Relaxed structures: F-43m GaP(111)B on R-3m Th3N4(0001)

4 cells of GaP(111)B on 4 of Th3N4(0001), with [1-10] along [1-210]; the film is strained by +0.8% and +0.8% in the plane and −0.2% along its normal. The learned potential PET-MAD placed the film on the substrate, for up to three pairs of terminations. DFT then relaxed up to 6 Å on each side of the interface, with the rest of the substrate held and the rest of the film rigid, and the same atoms of each slab alone.

The interface (32 Ga, 32 N, 32 P and 24 Th atoms), relaxed in r2SCAN+rVV10:
120
Lattice="7.744 0 0 -3.872 6.7065 0 0 0 56" pbc="T T F"
N 1.919 1.102 7.389
N 5.792 1.102 7.389
N -0.017 4.456 7.389
N 3.855 4.456 7.389
Th -0.017 2.219 7.96
Th 3.855 2.219 7.96
Th -1.953 5.572 7.96
Th 1.919 5.572 7.96
N -1.931 3.352 9.782
N 1.941 3.352 9.782
N -3.867 6.705 9.782
N 0.005 6.705 9.782
Th 1.921 1.105 10.992
Th 5.793 1.105 10.992
Th -0.014 4.458 10.992
Th 3.857 4.458 10.992
N 0 2.236 12.176
N 3.872 2.236 12.176
N -1.936 5.589 12.176
N 1.936 5.589 12.176
Th 0 0 14.019
Th 3.872 0 14.019
Th -1.936 3.353 14.019
Th 1.936 3.353 14.019
N 1.936 1.118 14.595
N 5.808 1.118 14.595
N 0 4.471 14.595
N 3.872 4.471 14.595
N 0 0 16.471
N 3.872 0 16.471
N -1.936 3.353 16.471
N 1.936 3.353 16.471
Th 1.936 1.118 17.046
Th 5.808 1.118 17.046
Th 0 4.471 17.046
Th 3.872 4.471 17.046
N 0 2.236 18.89
N 3.872 2.236 18.89
N -1.936 5.589 18.89
N 1.936 5.589 18.89
Th -1.932 3.377 20.089
Th 1.942 3.352 20.054
Th -3.849 6.695 20.1
Th -0.015 6.695 20.092
N 1.936 1.143 21.242
N 0.018 4.46 21.242
N 3.85 4.462 21.241
N 5.807 1.117 21.326
Th -0.057 2.205 23.035
Th 3.933 2.202 23.047
Th 1.938 5.658 23.038
Th -1.933 5.589 23.234
N 3.894 0.011 23.548
N 7.724 0.015 23.541
N 5.81 3.33 23.547
N 1.935 3.356 23.59
Ga 1.928 3.359 25.433
P -1.937 5.592 26.401
P 0.086 2.292 26.524
P 3.779 2.292 26.518
P 1.932 5.49 26.521
Ga 5.804 1.122 27.089
Ga 1.933 1.01 27.412
Ga -0.099 4.531 27.416
Ga 3.966 4.532 27.411
P 5.805 1.122 29.544
P 1.933 1.113 29.739
P -0.01 4.48 29.742
P 3.878 4.481 29.739
Ga 3.886 0.014 30.459
Ga 7.724 0.014 30.459
Ga 5.806 3.339 30.459
Ga 1.934 3.358 30.465
P -0.003 0.005 32.818
P 3.869 0.005 32.818
P -1.939 3.358 32.818
P 1.933 3.358 32.818
Ga -0.003 2.24 33.593
Ga 3.869 2.24 33.593
Ga -1.938 5.594 33.593
Ga 1.934 5.594 33.593
P -0.002 2.24 35.948
P 3.87 2.24 35.948
P -1.938 5.594 35.948
P 1.934 5.594 35.948
Ga 1.933 1.123 36.723
Ga 5.805 1.123 36.723
Ga -0.002 4.476 36.723
Ga 3.869 4.476 36.723
P 1.933 1.123 39.078
P 5.805 1.123 39.078
P -0.003 4.476 39.078
P 3.869 4.476 39.078
Ga -0.003 0.005 39.853
Ga 3.869 0.005 39.853
Ga -1.939 3.358 39.853
Ga 1.933 3.358 39.853
P -0.003 0.005 42.208
P 3.869 0.005 42.208
P -1.939 3.358 42.208
P 1.933 3.358 42.208
Ga -0.003 2.24 42.983
Ga 3.869 2.24 42.983
Ga -1.938 5.594 42.983
Ga 1.934 5.594 42.983
P -0.008 2.246 45.328
P 3.88 2.246 45.328
P -1.937 5.586 45.327
P 1.934 5.595 45.335
Ga 1.936 1.125 46.055
Ga 5.809 1.13 46.141
Ga -0.008 4.474 46.142
Ga 3.877 4.474 46.142
P 1.935 1.125 48.469
P 5.804 1.351 48.532
P -0.202 4.363 48.534
P 4.067 4.363 48.534
Ga 1.934 3.521 48.633
Ga 0.137 6.63 48.635
Ga 3.732 6.635 48.633

The strained slab of F-43m GaP(111)B alone (32 Ga and 32 P atoms), relaxed in r2SCAN+rVV10:
64
Lattice="7.744 0 0 -3.872 6.7065 0 0 0 38.4" pbc="T T F"
Ga 5.787 3.373 7.587
P 1.917 5.606 8.527
P -0.131 2.317 8.746
P 3.964 2.318 8.75
P -1.955 5.479 8.75
Ga 1.917 1.137 9.162
Ga 5.79 0.98 9.589
Ga 0.116 4.565 9.589
Ga 3.719 4.567 9.591
P 1.919 1.133 11.674
P 5.791 1.127 11.918
P -0.013 4.488 11.918
P 3.85 4.489 11.919
Ga 0.007 0.029 12.62
Ga 3.831 0.028 12.62
Ga 1.919 3.339 12.62
Ga 5.791 3.368 12.633
P 3.857 0.01 14.983
P 7.729 0.01 14.983
P 1.921 3.364 14.983
P 5.793 3.364 14.983
Ga -0.015 2.246 15.757
Ga 3.857 2.246 15.757
Ga -1.951 5.599 15.757
Ga 1.921 5.599 15.757
P -0.015 2.246 18.113
P 3.857 2.246 18.113
P -1.951 5.599 18.113
P 1.921 5.599 18.113
Ga 1.921 1.128 18.887
Ga 5.793 1.128 18.887
Ga -0.015 4.481 18.887
Ga 3.857 4.481 18.887
P 1.921 1.128 21.243
P 5.793 1.128 21.243
P -0.015 4.481 21.243
P 3.857 4.481 21.243
Ga 3.857 0.01 22.018
Ga 7.729 0.01 22.018
Ga 1.921 3.364 22.018
Ga 5.793 3.364 22.018
P 3.857 0.01 24.373
P 7.729 0.01 24.373
P 1.921 3.364 24.373
P 5.793 3.364 24.373
Ga -0.015 2.246 25.148
Ga 3.857 2.246 25.148
Ga -1.951 5.599 25.148
Ga 1.921 5.599 25.148
P -0.021 2.251 27.492
P 3.867 2.252 27.492
P -1.95 5.592 27.492
P 1.921 5.6 27.5
Ga 1.923 1.13 28.22
Ga 5.796 1.136 28.306
Ga -0.02 4.479 28.307
Ga 3.864 4.48 28.307
P 1.922 1.13 30.634
P 5.791 1.356 30.697
P -0.215 4.368 30.699
P 4.054 4.368 30.699
Ga 1.921 3.527 30.797
Ga 0.124 6.636 30.8
Ga 3.719 6.641 30.798

The interface (32 Ga, 32 N, 32 P and 24 Th atoms), relaxed in r2SCAN+rVV10:
120
Lattice="7.744 0 0 -3.872 6.7065 0 0 0 56" pbc="T T F"
N 1.919 1.102 6.861
N 5.792 1.102 6.861
N -0.017 4.456 6.861
N 3.855 4.456 6.861
Th -0.017 2.219 7.432
Th 3.855 2.219 7.432
Th -1.953 5.572 7.432
Th 1.919 5.572 7.432
N -1.931 3.352 9.255
N 1.941 3.352 9.255
N -3.867 6.705 9.255
N 0.005 6.705 9.255
Th 1.921 1.105 10.464
Th 5.793 1.105 10.464
Th -0.014 4.458 10.464
Th 3.857 4.458 10.464
N 0 2.236 11.648
N 3.872 2.236 11.648
N -1.936 5.589 11.648
N 1.936 5.589 11.648
Th 0 0 13.492
Th 3.872 0 13.492
Th -1.936 3.353 13.492
Th 1.936 3.353 13.492
N 1.936 1.118 14.067
N 5.808 1.118 14.067
N 0 4.471 14.067
N 3.872 4.471 14.067
N 0 0 15.943
N 3.872 0 15.943
N -1.936 3.353 15.943
N 1.936 3.353 15.943
Th 1.936 1.118 16.519
Th 5.808 1.118 16.519
Th 0 4.471 16.519
Th 3.872 4.471 16.519
N 0 2.236 18.363
N 3.872 2.236 18.363
N -1.936 5.589 18.363
N 1.936 5.589 18.363
Th 1.933 3.404 19.51
Th 0.04 6.684 19.51
Th 3.829 6.685 19.512
Th -1.934 3.352 19.628
N 5.809 0.811 20.849
N 0.268 4.621 20.849
N 3.608 4.623 20.848
N 1.936 1.115 21.041
N 5.806 3.354 22.085
Th 0.009 2.23 22.48
Th 3.853 2.231 22.476
Th -1.943 5.606 22.479
Th 1.929 5.591 22.459
N 0.019 0.017 23.319
N 3.843 0.015 23.314
N 1.931 3.325 23.318
P 0.048 0.004 25.031
P 3.844 0.011 25.029
P 1.952 3.304 25.031
Ga 4.25 2.438 25.636
Ga -1.925 5.148 25.636
Ga -0.305 2.408 25.668
Ga 1.944 5.58 25.775
P -0.005 2.233 28.006
P 3.908 2.238 27.983
P -1.925 5.548 27.983
P 1.947 5.577 28.088
Ga 1.956 1.101 28.741
Ga 5.817 1.126 28.812
Ga 3.902 4.448 28.811
Ga -0.007 4.451 28.812
P 1.95 1.103 31.152
P 5.822 1.103 31.152
P 0.014 4.457 31.152
P 3.886 4.457 31.152
Ga -1.922 3.339 31.927
Ga 1.95 3.339 31.927
Ga -3.858 6.692 31.927
Ga 0.014 6.692 31.927
P -1.922 3.339 34.282
P 1.95 3.339 34.282
P -3.858 6.692 34.282
P 0.014 6.692 34.282
Ga 0.014 2.221 35.057
Ga 3.886 2.221 35.057
Ga -1.922 5.574 35.057
Ga 1.95 5.574 35.057
P 0.014 2.221 37.412
P 3.886 2.221 37.412
P -1.922 5.574 37.412
P 1.95 5.574 37.412
Ga 1.95 1.103 38.187
Ga 5.822 1.103 38.187
Ga 0.014 4.457 38.187
Ga 3.886 4.457 38.187
P 1.95 1.103 40.542
P 5.822 1.103 40.542
P 0.014 4.457 40.542
P 3.886 4.457 40.542
Ga -1.922 3.339 41.317
Ga 1.95 3.339 41.317
Ga -3.858 6.692 41.317
Ga 0.014 6.692 41.317
P 1.951 3.338 43.641
P -1.921 3.401 43.683
P -3.809 6.665 43.683
P -0.036 6.662 43.682
Ga 0 2.215 44.332
Ga 3.903 2.212 44.329
Ga 1.95 5.591 44.332
Ga -1.922 5.579 44.738
P 0.024 2.228 46.671
P 3.878 2.226 46.668
P 1.949 5.571 46.67
Ga 5.823 1.109 46.951
P -1.926 5.575 47.281
Ga 1.95 1.356 47.745
Ga 0.232 4.335 47.741
Ga 3.667 4.332 47.736
P 1.951 3.343 49.247

The strained slab of F-43m GaP(111)B alone (32 Ga and 32 P atoms), relaxed in r2SCAN+rVV10:
64
Lattice="7.744 0 0 -3.872 6.7065 0 0 0 38.4" pbc="T T F"
P 1.946 3.398 6.963
P 0.068 6.652 6.963
P 3.825 6.652 6.963
Ga 0.434 1.97 7.945
Ga 3.459 1.97 7.944
Ga -1.926 6.056 7.945
Ga 1.947 5.568 7.96
P -0.021 2.232 10.243
P 3.915 2.232 10.242
P -1.925 5.53 10.243
P 1.947 5.567 10.296
Ga 1.947 1.096 11.011
Ga 5.819 1.078 11.03
Ga 0.026 4.457 11.03
Ga 3.868 4.457 11.03
P 1.948 1.094 13.383
P 5.82 1.094 13.383
P 0.012 4.447 13.383
P 3.884 4.447 13.383
Ga 1.948 3.329 14.158
Ga 5.82 3.329 14.158
Ga 0.012 6.682 14.158
Ga 3.884 6.682 14.158
P 1.948 3.329 16.513
P 5.82 3.329 16.513
P 0.012 6.682 16.513
P 3.884 6.682 16.513
Ga 0.012 2.211 17.288
Ga 3.884 2.211 17.288
Ga -1.924 5.565 17.288
Ga 1.948 5.565 17.288
P 0.012 2.211 19.643
P 3.884 2.211 19.643
P -1.924 5.565 19.643
P 1.948 5.565 19.643
Ga 1.948 1.094 20.418
Ga 5.82 1.094 20.418
Ga 0.012 4.447 20.418
Ga 3.884 4.447 20.418
P 1.948 1.094 22.773
P 5.82 1.094 22.773
P 0.012 4.447 22.773
P 3.884 4.447 22.773
Ga 1.948 3.329 23.548
Ga 5.82 3.329 23.548
Ga 0.012 6.682 23.548
Ga 3.884 6.682 23.548
P 1.948 3.328 25.872
P -1.923 3.391 25.914
P -3.812 6.655 25.914
P -0.039 6.652 25.914
Ga -0.003 2.205 26.563
Ga 3.901 2.202 26.56
Ga 1.948 5.581 26.563
Ga -1.925 5.569 26.969
P 0.021 2.218 28.902
P 3.876 2.216 28.899
P 1.946 5.561 28.901
Ga 5.82 1.1 29.182
P -1.928 5.565 29.512
Ga 1.948 1.347 29.976
Ga 0.229 4.325 29.972
Ga 3.664 4.323 29.967
P 1.949 3.333 31.478
